Relaxed surfaces of ZnMnO3 (R3c)

Miller indices refer to the conventional cell with roughly a = 5.0 Å, c = 13.2 Å. A slab's termination, or an adsorbate's site, needn't be the most stable one. Unless it was free, the lattice is the bulk crystal's, which may come from another functional.

A (01-12) slab (8 Mn, 24 O and 8 Zn atoms, net moment 0.6 μB), relaxed in r2SCAN with the first 16 atoms held:
40
Lattice="5.0035 0 0 0 5.2281 0 0 0 27.264" pbc="T T F"
Zn 2.502 0.912 10.995
Zn 0 3.526 10.995
O 4.009 2.201 12.058
O 3.496 4.815 12.058
Mn 5.002 0.703 12.582
Mn 2.503 3.317 12.582
O 1.595 1.624 12.919
O 0.907 4.238 12.919
O 4.408 0.708 14.345
O 3.097 3.322 14.345
Zn 2.502 1.135 14.597
Zn 0 3.749 14.597
O 0.995 2.424 15.66
O 1.507 5.038 15.66
Mn 0.001 0.925 16.184
Mn 2.501 3.539 16.184
O 4.404 0.153 7.205
O 3.102 2.767 7.205
Zn 2.598 0.832 7.466
Zn 4.908 3.446 7.466
O 0.973 1.995 8.331
O 1.529 4.609 8.331
Mn 4.978 0.491 8.927
Mn 2.528 3.105 8.927
O 3.427 1.433 9.373
O 4.078 4.047 9.373
O 0.601 0.494 10.763
O 1.9 3.108 10.763
O 3.427 1.874 16.578
O 4.078 4.488 16.578
O 0.683 0.962 17.952
O 1.819 3.576 17.952
Zn 2.622 1.286 18.273
Zn 4.883 3.9 18.273
O 3.947 2.582 19.366
O 3.558 5.196 19.366
Mn 0.135 1.112 19.692
Mn 2.366 3.726 19.692
O 1.489 2.187 20.217
O 1.012 4.801 20.217

A (11-20) slab (12 Mn, 36 O and 12 Zn atoms), relaxed in r2SCAN:
60
Lattice="5.2281 0 0 0.4451 7.2053 0 0 0 28.778" pbc="T T F"
O 4.256 0.188 7.279
O 1.25 4.26 7.293
O 2.234 1.884 7.655
Zn 0.195 1.7 8.01
Zn 5.447 5.681 8.032
Mn 2.752 0.202 8.239
Mn 2.601 3.691 8.191
O 3.293 5.449 8.459
O 0.978 0.15 9.046
O 4.436 3.036 9.034
O 3.551 0.391 9.83
O 1.898 3.326 9.794
O 5.45 5.354 10.055
Zn 3.316 5.562 10.534
Mn 0.248 3.58 10.595
Zn 3.152 2.089 10.682
Mn 0.54 7.152 10.657
O 0.144 1.736 11.191
O 3.823 3.915 11.54
O 2.031 6.605 11.606
O 1.18 3.9 12.247
O 4.64 6.675 12.17
O 2.691 1.732 12.557
Zn 0.492 1.989 13.122
Zn 0.707 5.575 13.139
Mn 3.136 7.17 13.141
Mn 2.875 3.576 13.15
O 2.906 5.335 13.732
O 0.979 0.304 14.032
O 4.396 3.049 14.13
O 1.782 3.049 14.648
O 3.593 0.304 14.746
O 5.52 5.335 15.046
Mn 0.261 3.576 15.628
Zn 3.321 5.575 15.639
Mn 0.522 7.17 15.637
Zn 3.106 1.989 15.656
O 5.305 1.732 16.221
O 3.794 3.9 16.531
O 2.026 6.675 16.608
O 1.209 3.915 17.238
O 4.645 6.605 17.172
O 2.758 1.736 17.587
Zn 0.538 2.089 18.096
Mn 3.154 7.152 18.121
Mn 2.862 3.58 18.183
Zn 0.702 5.562 18.244
O 2.836 5.354 18.723
O 0.937 0.391 18.948
O 4.512 3.326 18.984
O 3.592 0.15 19.732
O 1.822 3.036 19.744
O 0.679 5.449 20.319
Mn 0.138 0.202 20.539
Mn 5.215 3.691 20.587
Zn 2.833 5.681 20.746
Zn 2.809 1.7 20.768
O 4.848 1.884 21.123
O 1.642 0.188 21.499
O 3.864 4.26 21.485

A (10-14) slab (8 Mn, 24 O and 8 Zn atoms, net moment 0.7 μB), relaxed in r2SCAN with the first 16 atoms held:
40
Lattice="5.0035 0 0 0 7.219 0 0 0 24.0865" pbc="T T F"
O 4.408 1.174 10.727
O 0.595 4.784 10.727
Mn 5.002 2.935 10.83
Mn 0.001 6.544 10.83
Zn 2.502 0.896 11.137
Zn 2.502 4.506 11.137
O 1.595 2.542 11.728
O 3.409 6.151 11.728
O 4.009 3.365 12.358
O 0.995 6.975 12.358
O 3.097 1.013 13.336
O 1.907 4.623 13.336
Mn 2.503 2.773 13.439
Mn 2.501 6.383 13.439
Zn 0 0.735 13.746
Zn 0 4.345 13.746
O 3.981 3.524 7.31
O 1.019 7.126 7.308
O 3.037 1.299 8.123
O 1.965 4.908 8.124
Zn 4.953 1.157 8.304
Mn 2.639 3.154 8.318
Zn 0.05 4.776 8.303
Mn 2.362 6.765 8.318
O 0.903 2.679 9.106
O 4.101 6.291 9.121
O 3.464 3.479 9.851
O 1.536 7.09 9.854
O 0.914 2.38 14.294
O 4.125 5.992 14.311
O 3.491 3.184 15.033
O 1.49 6.802 15.022
Mn 0.076 2.58 16.036
Mn 4.782 6.154 15.988
O 4.408 0.797 16.168
O 0.51 4.477 16.158
Zn 2.466 0.722 16.262
Zn 2.436 4.144 16.41
O 3.344 5.782 16.919
O 1.614 2.291 16.973

A (01-15) slab (20 Mn, 60 O and 20 Zn atoms), relaxed in r2SCAN with the first 40 atoms held:
100
Lattice="8.7835 0 0 2.8181 9.5858 0 0 0 25.1652" pbc="T T F"
O 6.976 2.514 10.502
O 8.385 7.307 10.502
O 2.293 2.867 10.731
O 3.702 7.66 10.731
Zn 6.738 0.605 10.918
Zn 8.147 5.398 10.918
Mn 3.637 1.523 11.148
Mn 5.046 6.316 11.148
O 4.869 0.122 11.309
O 6.278 4.915 11.309
O 8.869 0.596 11.617
O 10.278 5.389 11.617
O 4.746 2.83 11.873
O 6.155 7.623 11.873
Zn 0.921 2.329 12.037
Zn 2.33 7.122 12.037
Mn 6.605 3.247 12.266
Mn 8.014 8.04 12.266
O 8.39 3.734 12.46
O 9.799 8.527 12.46
O 2.717 1.171 12.741
O 4.126 5.963 12.741
O 6.817 1.524 12.97
O 8.226 6.317 12.97
Zn 3.888 4.054 13.156
Zn 5.297 8.847 13.156
Mn 8.161 0.18 13.386
Mn 9.57 4.973 13.386
O 2.019 3.571 13.548
O 3.428 8.364 13.548
O 6.019 4.046 13.856
O 7.428 8.839 13.856
O 0.486 1.487 14.112
O 1.895 6.28 14.112
Zn 5.445 0.986 14.276
Zn 6.854 5.779 14.276
Mn 2.346 1.903 14.505
Mn 3.755 6.696 14.505
O 4.131 2.391 14.699
O 5.54 7.184 14.699
O 4.254 1.346 6.682
O 5.663 6.139 6.682
O 8.632 3.321 7.193
O 10.041 8.114 7.193
Zn 8.218 0.091 7.613
Zn 9.627 4.884 7.613
O 6.784 1.551 7.876
O 8.193 6.344 7.876
Mn 5.123 1.078 7.957
Mn 6.532 5.87 7.956
O 2.476 3.898 8.305
O 3.885 8.691 8.305
O 6.519 4.225 8.504
O 7.928 9.018 8.504
Zn 2.217 2.047 8.722
Mn 7.942 2.914 8.732
Zn 3.626 6.84 8.722
Mn 9.351 7.707 8.732
O 9.165 1.436 8.913
O 10.574 6.229 8.913
O 4.36 1.947 9.322
O 5.769 6.74 9.322
O 9.007 4.155 9.677
O 10.416 8.948 9.677
Zn 5.219 3.66 9.866
Zn 6.629 8.453 9.866
Mn 2.079 4.578 9.964
Mn 3.488 9.371 9.964
O 2.503 0.329 10.138
O 3.912 5.122 10.138
Zn 8.067 2.778 14.868
O 8.607 4.603 14.927
Zn 9.476 7.571 14.868
O 10.017 9.396 14.927
O 2.575 0.25 15.34
O 3.984 5.042 15.34
Mn 5.28 3.605 15.71
Mn 6.689 8.398 15.71
O 6.527 2.222 15.886
O 7.936 7.015 15.886
O 1.778 2.83 16.095
O 3.187 7.623 16.095
O 4.967 0.127 16.55
O 6.376 4.919 16.55
Mn 6.826 0.481 16.79
Mn 8.235 5.274 16.79
Zn 2.82 4.449 16.883
Zn 4.229 9.242 16.883
O 8.648 0.917 17.043
O 10.057 5.709 17.043
O 4.379 3.243 17.231
O 5.788 8.036 17.231
Zn 3.767 1.43 17.309
Zn 5.176 6.223 17.309
Mn 0.814 2.314 17.508
Mn 2.223 7.107 17.508
O 8.638 3.737 17.793
O 10.047 8.53 17.793
O 2.091 1.213 18.162
O 3.5 6.006 18.162

A (11-26) slab (16 Mn, 48 O and 16 Zn atoms, net moment 0.6 μB), relaxed in r2SCAN with the first 30 atoms held:
80
Lattice="7.2366 0 0 -3.4555 7.928 0 0 0 27.6459" pbc="T T F"
O 3.715 1.632 11.431
Zn -0.912 5.881 11.414
Zn 2.706 5.881 11.414
O 2.432 3.941 11.616
O 1.061 6.929 11.678
Mn 0.664 3.42 11.945
Mn 4.283 3.42 11.943
O -1.184 2.811 12.014
O 3.847 7.698 12.068
O 4.698 5.2 12.293
Zn 2.704 1.163 13.057
Zn 6.323 1.163 13.056
O 0.257 4.842 13.074
O 1.059 2.212 13.32
O -1.025 7.151 13.259
Mn -2.794 6.63 13.588
Mn 0.826 6.63 13.586
O 3.845 2.98 13.711
O 2.596 6.021 13.657
O 4.696 0.482 13.935
O 0.255 0.124 14.717
Zn -0.753 4.373 14.699
Zn 2.865 4.373 14.699
O -1.027 2.433 14.902
O 4.838 5.422 14.963
Mn 0.824 1.912 15.229
Mn 4.441 1.912 15.23
O 2.593 1.303 15.3
O 0.388 6.19 15.353
O 1.239 3.692 15.578
O 3.54 5.962 7.279
O -0.155 3.446 8.123
Zn 2.682 7.439 8.211
O -1.355 5.582 8.328
Zn -1.057 7.523 8.263
O 0.667 0.472 8.452
Mn 4.149 5.149 8.65
O 3.503 1.174 8.784
O 2.251 4.352 8.752
Mn 0.55 4.838 8.764
O 0.912 6.697 8.809
Zn -1.111 2.652 9.653
Zn 2.614 2.656 9.662
O 5.867 0.738 9.891
O 3.759 6.361 9.883
O 4.518 3.721 9.964
Mn 0.531 0.259 10.277
Mn 4.079 0.252 10.266
O 0.1 4.542 10.464
O -1.181 7.552 10.45
O 0.912 2.056 10.585
Zn -0.627 7.561 16.345
O 4.01 3.327 16.401
Zn 3.098 7.62 16.403
O 4.877 0.722 16.553
O 2.739 5.667 16.58
Mn 4.59 5.122 16.866
Mn 0.955 5.152 16.873
O 0.498 1.507 17.016
O -0.878 4.486 17.021
O -2.236 6.881 17.238
Zn 2.575 2.59 17.465
Zn -0.558 2.786 18.013
O 0.583 6.504 18.095
O 1.395 3.914 18.244
O 2.792 0.864 18.271
Mn 4.6 0.362 18.492
O 4.155 4.779 18.704
O 2.938 7.712 18.747
Mn 1.045 0.312 18.755
O 5.083 2.123 18.959
Zn 2.849 5.994 19.543
O 0.739 1.829 19.706
Zn -0.454 5.955 19.791
Mn 4.619 3.527 19.87
O -1.964 7.088 19.991
Mn 1.172 3.585 20.091
O -0.835 4.027 20.139
O 3.029 3.316 20.54
O 1.354 5.368 20.53
